Relaxed surfaces of Hg4TeSeS2 (I-42m)

Miller indices refer to the conventional cell with roughly a = 6.2 Å, c = 12.5 Å. A slab's termination, or an adsorbate's site, needn't be the most stable one. Unless it was free, the lattice is the bulk crystal's, which may come from another functional.

A (001) slab (8 Hg, 4 S, 2 Se and 2 Te atoms), relaxed in RPBE with the first 11 atoms held:
16
Lattice="6.3159 0 0 0 6.3159 0 0 0 26.9082" pbc="T T F"
Hg 1.581 4.735 7.05
S 3.262 0.057 7.262
S 6.259 3.054 7.262
Hg 1.667 1.584 8.79
Hg 4.732 4.649 8.79
Te 0 0 10.507
Se 3.158 3.158 10.507
Hg 4.683 1.633 12.204
Hg 1.633 4.683 12.204
S 3.158 0 13.669
S 0 3.158 13.669
Hg 1.581 1.565 15.149
Hg 4.751 4.735 15.149
Se 0.234 6.082 16.792
Te 2.93 3.386 17.001
Hg 4.805 1.511 17.173

A (001) slab with O added as an adsorbate (8 Hg, 1 O, 4 S, 2 Se and 2 Te atoms), relaxed in RPBE with the first 11 atoms held:
17
Lattice="6.3159 0 0 0 6.3159 0 0 0 26.9082" pbc="T T F"
Hg 4.786 1.529 7.241
Te 2.917 3.399 7.461
Se 0.223 6.093 7.583
Hg 1.525 1.525 9.275
Hg 4.791 4.791 9.275
S 3.158 0 10.739
S 0 3.158 10.739
Hg 4.683 1.633 12.204
Hg 1.633 4.683 12.204
Te 0 0 13.901
Se 3.158 3.158 13.901
Hg 4.269 5.099 15.393
Hg 1.542 1.721 15.727
O 5.062 3.288 17.249
S 3.207 0.099 17.26
S 0.106 2.743 17.736
Hg 1.703 4.598 17.699

A (001) slab with O added as an adsorbate (8 Hg, 1 O, 4 S, 2 Se and 2 Te atoms), relaxed in RPBE with the first 11 atoms held:
17
Lattice="6.3159 0 0 0 6.3159 0 0 0 26.9082" pbc="T T F"
Hg 4.786 1.529 7.241
Te 2.917 3.399 7.461
Se 0.223 6.093 7.583
Hg 1.525 1.525 9.275
Hg 4.791 4.791 9.275
S 3.158 0 10.739
S 0 3.158 10.739
Hg 4.683 1.633 12.204
Hg 1.633 4.683 12.204
Te 0 0 13.901
Se 3.158 3.158 13.901
Hg 1.141 2.166 15.3
Hg 4.547 4.885 15.83
S 6.294 3.031 17.29
Hg 1.776 4.54 17.873
S 3.745 6.035 18.091
O 4.684 5.594 19.189

A (001) slab (8 Hg, 4 S, 2 Se and 2 Te atoms), relaxed in RPBE with the first 11 atoms held:
16
Lattice="6.3159 0 0 0 6.3159 0 0 0 26.9082" pbc="T T F"
Hg 4.786 1.529 7.241
Te 2.917 3.399 7.461
Se 0.223 6.093 7.583
Hg 1.525 1.525 9.275
Hg 4.791 4.791 9.275
S 3.158 0 10.739
S 0 3.158 10.739
Hg 4.683 1.633 12.204
Hg 1.633 4.683 12.204
Te 0 0 13.901
Se 3.158 3.158 13.901
Hg 1.65 1.598 15.625
Hg 4.717 4.652 15.608
S 3.259 0.058 17.144
S 6.249 3.061 17.144
Hg 1.576 4.74 17.351

A (001) slab with CO added as an adsorbate (1 C, 8 Hg, 1 O, 4 S, 2 Se and 2 Te atoms), relaxed in RPBE with the first 11 atoms held:
18
Lattice="6.3159 0 0 0 6.3159 0 0 0 26.9082" pbc="T T F"
Hg 4.786 1.529 7.241
Te 2.917 3.399 7.461
Se 0.223 6.093 7.583
Hg 1.525 1.525 9.275
Hg 4.791 4.791 9.275
S 3.158 0 10.739
S 0 3.158 10.739
Hg 4.683 1.633 12.204
Hg 1.633 4.683 12.204
Te 0 0 13.901
Se 3.158 3.158 13.901
Hg 1.667 1.585 15.617
Hg 4.732 4.648 15.617
S 3.261 0.059 17.145
S 6.257 3.054 17.146
Hg 1.582 4.734 17.363
C 3.47 2.777 20.564
O 4.078 2.123 21.273

A (001) slab with C added as an adsorbate (1 C, 8 Hg, 4 S, 2 Se and 2 Te atoms), relaxed in RPBE with the first 11 atoms held:
17
Lattice="6.3159 0 0 0 6.3159 0 0 0 26.9082" pbc="T T F"
Hg 1.581 4.735 7.05
S 3.262 0.057 7.262
S 6.259 3.054 7.262
Hg 1.667 1.584 8.79
Hg 4.732 4.649 8.79
Te 0 0 10.507
Se 3.158 3.158 10.507
Hg 4.683 1.633 12.204
Hg 1.633 4.683 12.204
S 3.158 0 13.669
S 0 3.158 13.669
Hg 1.546 1.547 15.138
Hg 4.557 4.927 15.277
C 5.331 4.11 17.141
Te 0.475 2.609 17.51
Se 4.671 4.762 18.674
Hg 1.948 0.424 22.035

A (001) slab with C added as an adsorbate (1 C, 8 Hg, 4 S, 2 Se and 2 Te atoms), relaxed in RPBE with the first 11 atoms held:
17
Lattice="6.3159 0 0 0 6.3159 0 0 0 26.9082" pbc="T T F"
Hg 1.581 4.735 7.05
S 3.262 0.057 7.262
S 6.259 3.054 7.262
Hg 1.667 1.584 8.79
Hg 4.732 4.649 8.79
Te 0 0 10.507
Se 3.158 3.158 10.507
Hg 4.683 1.633 12.204
Hg 1.633 4.683 12.204
S 3.158 0 13.669
S 0 3.158 13.669
Hg 4.777 4.777 14.02
Hg 2.041 1.655 17.717
Te 5.452 4.514 19.862
C 4.364 5.431 21.155
Se 3.401 6.242 22.309
Hg 0.399 2.913 24.416

A (001) slab with C added as an adsorbate (1 C, 8 Hg, 4 S, 2 Se and 2 Te atoms), relaxed in RPBE with the first 11 atoms held:
17
Lattice="6.3159 0 0 0 6.3159 0 0 0 26.9082" pbc="T T F"
Hg 1.581 4.735 7.05
S 3.262 0.057 7.262
S 6.259 3.054 7.262
Hg 1.667 1.584 8.79
Hg 4.732 4.649 8.79
Te 0 0 10.507
Se 3.158 3.158 10.507
Hg 4.683 1.633 12.204
Hg 1.633 4.683 12.204
S 3.158 0 13.669
S 0 3.158 13.669
Hg 1.894 1.738 14.822
Hg 5.396 4.411 15.844
Te 2.226 3.171 17.178
Hg 3.618 1.397 18.555
Se 5.581 4.955 18.631
C 4.797 6.239 19.483

A (001) slab with C added as an adsorbate (1 C, 8 Hg, 4 S, 2 Se and 2 Te atoms), relaxed in RPBE with the first 11 atoms held:
17
Lattice="6.3159 0 0 0 6.3159 0 0 0 26.9082" pbc="T T F"
Hg 4.786 1.529 7.241
Te 2.917 3.399 7.461
Se 0.223 6.093 7.583
Hg 1.525 1.525 9.275
Hg 4.791 4.791 9.275
S 3.158 0 10.739
S 0 3.158 10.739
Hg 4.683 1.633 12.204
Hg 1.633 4.683 12.204
Te 0 0 13.901
Se 3.158 3.158 13.901
Hg 1.796 1.459 15.636
Hg 4.857 4.52 15.636
S 2.49 1.608 18.23
S 4.708 3.826 18.23
C 3.63 2.686 18.508
Hg 0.341 5.975 21.93

A (001) slab with H added as an adsorbate (1 H, 8 Hg, 4 S, 2 Se and 2 Te atoms), relaxed in RPBE with the first 11 atoms held:
17
Lattice="6.3159 0 0 0 6.3159 0 0 0 26.9082" pbc="T T F"
Hg 4.786 1.529 7.241
Te 2.917 3.399 7.461
Se 0.223 6.093 7.583
Hg 1.525 1.525 9.275
Hg 4.791 4.791 9.275
S 3.158 0 10.739
S 0 3.158 10.739
Hg 4.683 1.633 12.204
Hg 1.633 4.683 12.204
Te 0 0 13.901
Se 3.158 3.158 13.901
Hg 5.079 4.337 15.358
Hg 1.577 1.728 15.845
S 5.671 3.051 17.418
Hg 0.61 4.554 18.731
S 1.926 5.978 20.081
H 0.854 0.27 20.646

A (001) slab with H added as an adsorbate (1 H, 8 Hg, 4 S, 2 Se and 2 Te atoms), relaxed in RPBE with the first 11 atoms held:
17
Lattice="6.3159 0 0 0 6.3159 0 0 0 26.9082" pbc="T T F"
Hg 1.581 4.735 7.05
S 3.262 0.057 7.262
S 6.259 3.054 7.262
Hg 1.667 1.584 8.79
Hg 4.732 4.649 8.79
Te 0 0 10.507
Se 3.158 3.158 10.507
Hg 4.683 1.633 12.204
Hg 1.633 4.683 12.204
S 3.158 0 13.669
S 0 3.158 13.669
H 0.906 2.17 13.897
Hg 3.434 5.952 16.093
Hg 5.623 3.705 16.435
Se 1.792 4.525 17.749
Te 4.34 1.66 18.09
Hg 0.148 0.052 18.177

A (001) slab with H added as an adsorbate (1 H, 8 Hg, 4 S, 2 Se and 2 Te atoms), relaxed in RPBE with the first 11 atoms held:
17
Lattice="6.3159 0 0 0 6.3159 0 0 0 26.9082" pbc="T T F"
Hg 1.581 4.735 7.05
S 3.262 0.057 7.262
S 6.259 3.054 7.262
Hg 1.667 1.584 8.79
Hg 4.732 4.649 8.79
Te 0 0 10.507
Se 3.158 3.158 10.507
Hg 4.683 1.633 12.204
Hg 1.633 4.683 12.204
S 3.158 0 13.669
S 0 3.158 13.669
Hg 4.409 4.37 14.856
Hg 1.712 1.626 15.224
Te 2.947 3.517 17.127
Se 0.705 5.873 17.139
Hg 5.013 1.489 17.491
H 1.485 0.187 18.229

A (001) slab with H added as an adsorbate (1 H, 8 Hg, 4 S, 2 Se and 2 Te atoms), relaxed in RPBE with the first 11 atoms held:
17
Lattice="6.3159 0 0 0 6.3159 0 0 0 26.9082" pbc="T T F"
Hg 1.581 4.735 7.05
S 3.262 0.057 7.262
S 6.259 3.054 7.262
Hg 1.667 1.584 8.79
Hg 4.732 4.649 8.79
Te 0 0 10.507
Se 3.158 3.158 10.507
Hg 4.683 1.633 12.204
Hg 1.633 4.683 12.204
S 3.158 0 13.669
S 0 3.158 13.669
Hg 1.867 1.776 15.046
Hg 4.54 4.449 15.046
Se 0.649 5.667 16.969
Te 2.891 3.425 17.13
Hg 4.98 1.336 17.322
H 0.684 5.632 18.453

A (001) slab (8 Hg, 4 S, 2 Se and 2 Te atoms), relaxed in RPBE with the first 11 atoms held:
16
Lattice="6.3159 0 0 0 6.3159 0 0 0 26.9082" pbc="T T F"
Hg 1.581 4.735 7.05
S 3.262 0.057 7.262
S 6.259 3.054 7.262
Hg 1.667 1.584 8.79
Hg 4.732 4.649 8.79
Te 0 0 10.507
Se 3.158 3.158 10.507
Hg 4.683 1.633 12.204
Hg 1.633 4.683 12.204
S 3.158 0 13.669
S 0 3.158 13.669
Hg 4.759 4.742 15.128
Hg 1.587 1.56 15.168
Se 0.222 6.091 16.8
Te 2.93 3.408 17
Hg 4.8 1.525 17.17

A (110) slab (12 Hg, 6 S, 3 Se and 3 Te atoms), relaxed in r2SCAN+rVV10 with the first 8 atoms held:
24
Lattice="7.4871 0 0 -2.4888 7.0613 0 0 0 25.1552" pbc="T T F"
S 3.744 0 11.537
Hg 6.139 0.954 11.456
S -1.244 3.531 11.537
Hg 1.151 4.485 11.618
Te 0 0 13.7
Hg 2.644 0.878 13.7
Se 2.499 3.531 13.7
Hg 5.049 4.276 13.7
S 3.677 0.143 7.133
S 6.086 3.546 7.133
Hg 0.642 4.845 7.529
Hg 5.894 1.127 7.761
Te 2.431 3.579 9.314
Hg 2.607 0.807 9.366
Hg 5.104 4.334 9.366
Se -2.436 7.024 9.388
S -1.149 3.453 15.771
S 1.36 6.997 15.771
Hg 1.319 4.366 15.978
Hg 6.268 0.863 16.122
Hg 2.268 0.991 17.373
Hg 4.817 4.593 17.373
Se -2.463 7.043 18.248
Te 2.458 3.559 18.371

A (114) slab (20 Hg, 10 S, 5 Se and 5 Te atoms), relaxed in r2SCAN+rVV10 with the first 16 atoms held:
40
Lattice="8.6513 0 0 4.3256 10.5919 0 0 0 25.4906" pbc="T T F"
Hg 4.326 4.399 10.726
Hg 8.651 4.266 10.82
Se 4.326 7.052 10.874
Te 8.651 7.052 10.874
S 6.488 10.581 12.121
S 10.814 10.581 12.121
Hg 6.407 8.004 12.222
Hg 10.895 8.004 12.222
Hg 8.651 0.866 13.222
Hg 4.326 0.733 13.315
Te 4.326 3.518 13.369
Se 8.651 3.518 13.369
S 6.488 7.048 14.617
S 10.814 7.048 14.617
Hg 2.082 4.471 14.718
Hg 6.57 4.471 14.718
S 6.451 7.199 7.032
S 10.795 7.198 7.033
Te 8.592 0.288 8.013
Se 4.268 0.194 8.148
Hg 6.495 5.226 8.228
Hg 10.781 5.224 8.228
Hg 8.626 8.181 8.153
Hg 4.303 8.139 8.264
Hg 2.142 0.339 9.63
Hg 6.379 0.334 9.632
S 2.173 3.375 9.667
S 6.487 3.376 9.665
Te 12.427 10.42 15.825
Se 8.121 10.482 15.809
Hg 4.444 7.621 15.999
Hg 8.76 7.786 15.951
Hg 5.505 1.542 16.542
Hg 1.284 1.558 16.583
S 2.711 3.419 17.06
S 6.979 3.364 17.07
Hg 5.844 5.304 18.004
Hg 10.241 5.36 18.039
Se 3.937 6.849 18.451
Te 8.237 7.008 18.568

A (001) slab (12 Hg, 6 S, 3 Se and 3 Te atoms), relaxed in r2SCAN+rVV10 with the first 14 atoms held:
24
Lattice="6.1174 0 0 0 6.1174 0 0 0 32.5931" pbc="T T F"
Te 0 0 11.59
Se 3.059 3.059 11.59
Hg 4.531 1.587 13.241
Hg 1.587 4.531 13.241
S 3.059 0 14.645
S 0 3.059 14.645
Hg 1.472 1.472 16.05
Hg 4.645 4.645 16.05
Se 0 0 17.701
Te 3.059 3.059 17.701
Hg 4.645 1.472 19.352
Hg 1.472 4.645 19.352
S 3.059 0 20.756
S 0 3.059 20.756
Hg 1.563 4.555 8.293
S 3.23 0.059 8.43
S 6.058 2.887 8.43
Hg 1.667 1.496 9.919
Hg 4.621 4.45 9.919
Hg 1.542 1.528 22.185
Hg 4.589 4.575 22.185
Se 3.318 2.8 23.786
Te 5.853 0.264 23.987
Hg 1.588 4.529 24.05

A (100) slab (16 Hg, 8 S, 4 Se and 4 Te atoms), relaxed in r2SCAN+rVV10 with the first 12 atoms held:
32
Lattice="6.1174 0 0 0 12.2221 0 0 0 26.4947" pbc="T T F"
Te 0 0 11.775
S 3.059 3.056 11.775
Se 0 6.111 11.775
S 3.059 9.167 11.775
Hg 1.472 4.46 13.247
Hg 4.645 7.762 13.247
Hg 4.531 1.651 13.362
Hg 1.587 10.571 13.362
Se 3.059 0 14.834
S 0 3.056 14.834
Te 3.059 6.111 14.834
S 0 9.167 14.834
Hg 2.768 9.407 6.545
Te 2.792 5.831 8.447
Hg 4.636 7.705 8.375
Hg 4.671 1.607 8.516
Se 2.901 12.136 8.515
S 0.172 3.27 8.783
S 0.15 9.351 8.808
Hg 1.621 1.638 10.19
Hg 4.422 10.65 10.175
Hg 4.531 4.601 10.289
Hg 1.588 7.687 10.25
Hg 4.803 10.947 16.253
Hg 1.366 1.45 16.369
Hg 4.716 4.522 16.463
Hg 1.441 7.795 16.468
S 2.422 9.865 17.707
S 3.234 2.807 17.765
Hg 1.655 4.499 18.068
Se 6.033 6.218 18.094
Te 0.679 11.485 18.103

A (101) slab (24 Hg, 12 S, 6 Se and 6 Te atoms), relaxed in r2SCAN+rVV10 with the first 22 atoms held:
48
Lattice="7.4871 0 0 -2.4888 11.1672 0 0 0 30.6712" pbc="T T F"
Hg 2.438 3.998 11.81
Hg 4.937 9.582 11.81
S 6.232 0.562 12.6
S 1.244 6.145 12.6
Hg -1.151 5.479 13.288
Hg 1.348 11.063 13.288
Te 2.489 2.237 13.968
Te 4.988 7.821 13.968
Hg -0.155 1.682 14.648
Hg 2.344 7.266 14.648
S 6.232 3.913 15.336
S 1.244 9.496 15.336
Hg 3.836 3.372 16.126
Hg -1.151 8.956 16.126
Se 7.477 0.005 16.703
Se 2.489 5.588 16.703
Hg -0.062 5.117 17.28
Hg 2.438 10.701 17.28
S 3.733 1.68 18.071
S -1.255 7.264 18.071
Hg 1.337 1.014 18.758
Hg 3.836 6.598 18.758
S -1.117 9.893 7.259
Hg 4.407 10.985 7.895
Te 4.963 1.604 8.198
Te 0.03 6.867 8.16
Hg 0.351 11.156 8.74
Hg 0.706 4.467 8.972
Hg 5.204 6.811 9.636
S 3.582 8.633 9.848
S 1.278 2.448 10.052
Hg 1.268 7.798 10.619
Hg 6.147 2.155 10.665
Se 4.982 4.587 11.148
Se 0.016 10.078 11.217
Te 0.08 3.401 19.541
Te 2.676 9.072 19.524
Hg 0.059 8.328 19.974
Hg 4.9 2.75 20.067
S -1.511 10.443 20.679
S 3.956 5.036 20.805
Hg 1.52 5.227 21.139
Hg 2.825 0.289 21.687
Se 0.237 7.048 22.375
Hg 3.278 10.088 22.413
Se 4.908 1.34 22.456
Hg 5.247 7.037 22.474
S 3.324 7.969 23.468

A (103) slab (32 Hg, 16 S, 8 Se and 8 Te atoms), relaxed in r2SCAN+rVV10 with the first 26 atoms held:
64
Lattice="11.4412 0 0 3.2708 11.7894 0 0 0 27.8235" pbc="T T F"
S 4.078 5.217 11.369
S 5.714 11.112 11.369
Hg 5.585 3.152 11.722
Hg 7.22 9.047 11.722
Te 8.164 4.084 12.216
Te 9.799 9.978 12.216
Hg 9.894 1.957 12.711
Hg 11.529 7.852 12.711
S 12.249 2.95 13.064
S 13.884 8.845 13.064
Hg 2.437 0.971 13.353
Hg 4.072 6.865 13.353
Se 4.893 1.817 13.912
Se 6.528 7.711 13.912
Hg 8.197 5.721 14.47
Hg 9.833 11.616 14.47
S 8.978 0.683 14.759
S 10.613 6.578 14.759
Hg 12.12 4.513 15.112
Hg 13.755 10.408 15.112
Te 3.257 5.445 15.607
Te 4.893 11.339 15.607
Hg 4.988 3.318 16.102
Hg 6.623 9.213 16.102
S 7.343 4.311 16.455
S 8.978 10.206 16.455
Se 6.276 10.395 7.06
Hg 8.58 9.951 7.687
S 8.979 4.081 7.951
S 10.923 9.957 7.973
Te 1.952 2.889 8.48
Te 3.33 8.796 8.475
Hg 7.191 2.805 8.707
Hg 10.724 2.541 8.862
Hg 2.692 0.271 8.957
Hg 12.22 8.057 9.11
S 7.298 7.636 9.577
S 5.555 1.479 9.713
Hg 4.887 6.961 9.755
Hg 8.844 5.8 10.089
Hg 10.751 11.451 10.058
Se 9.967 0.535 10.474
Se 11.429 6.164 10.644
Hg 1.767 4.016 10.974
Hg 3.364 10.088 10.967
Hg 10.401 8.094 16.836
Hg 8.759 2.098 16.884
Se 11.303 3.205 17.253
Se 12.995 9.009 17.257
Hg 1.652 1.305 17.748
Hg 3.508 7.227 17.782
S 4.197 1.868 18.129
Hg 7.48 6.226 18.051
S 5.786 8.063 18.241
Hg 11.648 5.277 18.826
Hg 13.35 11.032 18.803
Hg 9.288 11.171 18.876
Hg 3.448 3.843 19.129
Te 8.093 1.113 19.345
Te 9.721 7.092 19.374
S 2.494 5.83 19.843
S 0.666 0.238 19.902
Hg 5.906 10.749 20.157
Se 8.102 9.923 20.76

A (101) slab (24 Hg, 12 S, 6 Se and 6 Te atoms), relaxed in r2SCAN+rVV10 with the first 22 atoms held:
48
Lattice="6.1174 0 0 0 13.6675 0 0 0 30.6712" pbc="T T F"
S 0 1.363 11.913
S 3.059 8.197 11.913
Hg 4.645 6.282 12.6
Hg 1.587 13.116 12.6
Te 3.059 4.096 13.28
Te 0 10.93 13.28
Hg 4.645 1.909 13.96
Hg 1.587 8.743 13.96
S 0 6.828 14.648
S 3.059 13.662 14.648
Hg 1.472 4.862 15.438
Hg 4.531 11.696 15.438
Se 0 2.727 16.016
Se 3.059 9.561 16.016
Hg 1.472 0.591 16.593
Hg 4.531 7.425 16.593
S 3.059 5.459 17.383
S 0 12.293 17.383
Hg 4.645 3.544 18.071
Hg 1.587 10.378 18.071
Te 3.059 1.358 18.751
Te 0 8.191 18.751
Te 5.811 13.64 7.297
Te 2.852 6.772 7.489
Hg 4.707 8.435 8.254
Hg 1.574 12.767 8.862
S 2.966 2.648 9.066
Hg 4.109 4.825 9.09
S 0.209 9.741 9.336
Hg 4.92 1.052 9.628
Hg 1.518 7.57 9.917
Se 0.049 5.43 10.569
Se 3.3 12.509 10.649
Hg 1.619 3.136 11.092
Hg 4.474 10.17 11.154
Hg 1.736 6.107 19.518
Hg 5.051 13.259 19.456
S 0.291 3.961 19.894
S 3.135 11.106 20.016
Hg 4.339 9.007 20.791
Hg 1.823 1.753 21.325
Hg 4.731 3.692 21.534
Hg 1.205 11.559 21.47
Se 3.216 6.738 21.662
Se 5.997 0.08 21.812
Hg 1.389 8.207 22.372
S 5.917 9.856 22.786
S 3.002 3.113 22.952

A (101) slab (32 Hg, 16 S, 8 Se and 8 Te atoms), relaxed in r2SCAN+rVV10 with the first 22 atoms held:
64
Lattice="6.1174 0 0 0 13.6675 0 0 0 36.1416" pbc="T T F"
S 0 6.828 14.648
S 3.059 13.662 14.648
Hg 1.472 4.862 15.438
Hg 4.531 11.696 15.438
Se 0 2.727 16.016
Se 3.059 9.561 16.016
Hg 1.472 0.591 16.593
Hg 4.531 7.425 16.593
S 3.059 5.459 17.383
S 0 12.293 17.383
Hg 4.645 3.544 18.071
Hg 1.587 10.378 18.071
Te 3.059 1.358 18.751
Te 0 8.191 18.751
Hg 1.587 6.005 19.431
Hg 4.645 12.839 19.431
S 0 4.09 20.118
S 3.059 10.924 20.118
Hg 1.472 2.124 20.909
Hg 4.531 8.958 20.909
Se 3.059 6.822 21.486
Se 0 13.656 21.486
Te 5.836 13.598 7.288
Te 2.861 6.802 7.466
Hg 4.716 8.439 8.297
Hg 1.583 12.687 8.854
Hg 4.036 4.796 9.025
S 2.956 2.594 9.059
S 0.2 9.726 9.421
Hg 4.911 0.999 9.606
Hg 1.546 7.583 9.919
Se 0.06 5.38 10.436
Se 3.346 12.392 10.604
Hg 1.561 3.064 11.061
Hg 4.47 10.025 11.337
S 6.065 1.314 11.909
S 3.079 8.028 11.94
Hg 1.688 13.153 12.501
Hg 4.848 6.106 12.578
Te 3.002 4.118 13.23
Te 0.056 10.988 13.305
Hg 1.587 8.755 13.935
Hg 4.586 1.959 13.969
Hg 4.553 4.682 22.059
Hg 1.637 11.61 22.114
S 0.069 9.593 22.786
S 2.986 2.808 22.876
Hg 4.447 0.781 23.379
Hg 1.6 7.622 23.557
Te 0.002 5.444 24.247
Te 2.858 12.397 24.463
Hg 4.977 10.69 24.658
Hg 1.59 3.24 25.084
S 0.156 1.139 25.291
S 3.1 8.437 25.497
Hg 4.267 6.304 26.189
Hg 4.575 0.948 26.913
Hg 1.124 8.804 26.903
Se 3.178 4.031 27.105
Se 5.807 10.945 27.199
Hg 1.517 12.655 27.351
Hg 1.342 5.486 27.827
S 5.855 7.12 28.237
S 2.917 0.519 28.487
